Relaxed surfaces of TiPt2 (Immm)

Miller indices refer to the conventional cell with roughly a = 2.8 Å, b = 3.8 Å, c = 8.7 Å. A slab's termination, or an adsorbate's site, needn't be the most stable one. Unless it was free, the lattice is the bulk crystal's, which may come from another functional.

A (110) slab (14 Pt and 7 Ti atoms), relaxed in r2SCAN:
21
Lattice="4.6883 0 0 -2.3442 4.3151 0 0 0 28.2692" pbc="T T F"
Pt 3.191 1.343 7.344
Pt 0.847 2.972 7.344
Ti 0.837 0 7.364
Ti 3.151 0 9.528
Pt 0.73 1.356 9.593
Pt 3.074 2.959 9.593
Ti 1.267 0 11.833
Pt 3.59 1.374 11.887
Pt 1.246 2.942 11.887
Ti 4.195 0 14.135
Pt 1.85 1.373 14.135
Pt -0.494 2.942 14.135
Ti 2.434 0 16.436
Pt 0.111 1.374 16.382
Pt 2.455 2.942 16.382
Ti 0.55 0 18.741
Pt 2.971 1.356 18.676
Pt 0.627 2.959 18.676
Ti 2.864 0 20.905
Pt 0.51 1.343 20.926
Pt 2.854 2.972 20.926

A (013) slab (14 Pt and 7 Ti atoms), relaxed in r2SCAN:
21
Lattice="2.8457 0 0 1.4229 7.0608 0 0 0 28.4541" pbc="T T F"
Pt 1.423 3.599 7.26
Pt 2.846 1.141 7.408
Ti 2.845 5.814 7.605
Ti 1.422 1.773 9.626
Pt 2.845 4.078 9.674
Pt 1.422 6.52 9.706
Pt 2.846 2.429 11.872
Ti 1.423 4.737 11.937
Pt 1.423 0.01 12.034
Ti 2.846 0.624 14.227
Pt 2.846 5.365 14.196
Pt 1.423 2.944 14.258
Pt 1.423 1.238 16.42
Ti 2.846 3.572 16.517
Pt 1.423 5.88 16.582
Pt 2.846 1.789 18.748
Pt 1.424 4.231 18.78
Ti 2.846 6.536 18.828
Ti 1.423 2.495 20.849
Pt 2.846 0.107 21.046
Pt 2.846 4.71 21.194

A (001) slab (8 Pt and 4 Ti atoms), relaxed in r2SCAN:
12
Lattice="2.8457 0 0 0 3.7258 0 0 0 30.4059" pbc="T T F"
Pt 0 0 7.355
Ti 1.423 1.863 8.761
Pt 0 0 10.144
Pt 1.423 1.863 11.671
Ti 0 0 13.041
Pt 1.423 1.863 14.426
Pt 0 0 15.98
Ti 1.423 1.863 17.365
Pt 0 0 18.735
Pt 1.423 1.863 20.262
Ti 0 0 21.645
Pt 1.423 1.863 23.05

A (015) slab (20 Pt and 10 Ti atoms), relaxed in r2SCAN:
30
Lattice="2.8457 0 0 1.4229 10.2656 0 0 0 29.734" pbc="T T F"
Pt 1.423 8.952 7.376
Ti 2.846 6.771 8.096
Pt 1.423 4.55 8.18
Pt 2.846 2.192 8.808
Ti 2.846 10.131 9.376
Pt 1.423 7.888 10.017
Pt 2.846 5.492 10.459
Ti 1.423 3.228 10.875
Pt 2.846 0.994 11.364
Pt 2.846 8.962 12.137
Ti 1.423 6.636 12.524
Pt 2.846 4.343 12.952
Pt 1.423 1.996 13.587
Ti 1.423 10.025 14.152
Pt 2.846 7.749 14.594
Pt 1.423 5.403 15.14
Ti 2.846 3.127 15.582
Pt 1.423 0.891 16.147
Pt 1.423 8.809 16.782
Ti 2.846 6.516 17.21
Pt 1.423 4.19 17.597
Pt 2.846 1.893 18.37
Ti 2.846 9.924 18.859
Pt 1.423 7.66 19.275
Pt 2.846 5.264 19.717
Ti 1.423 3.021 20.358
Pt 2.846 0.695 20.926
Ti 1.423 6.381 21.638
Pt 2.846 8.602 21.554
Pt 2.846 4.2 22.358
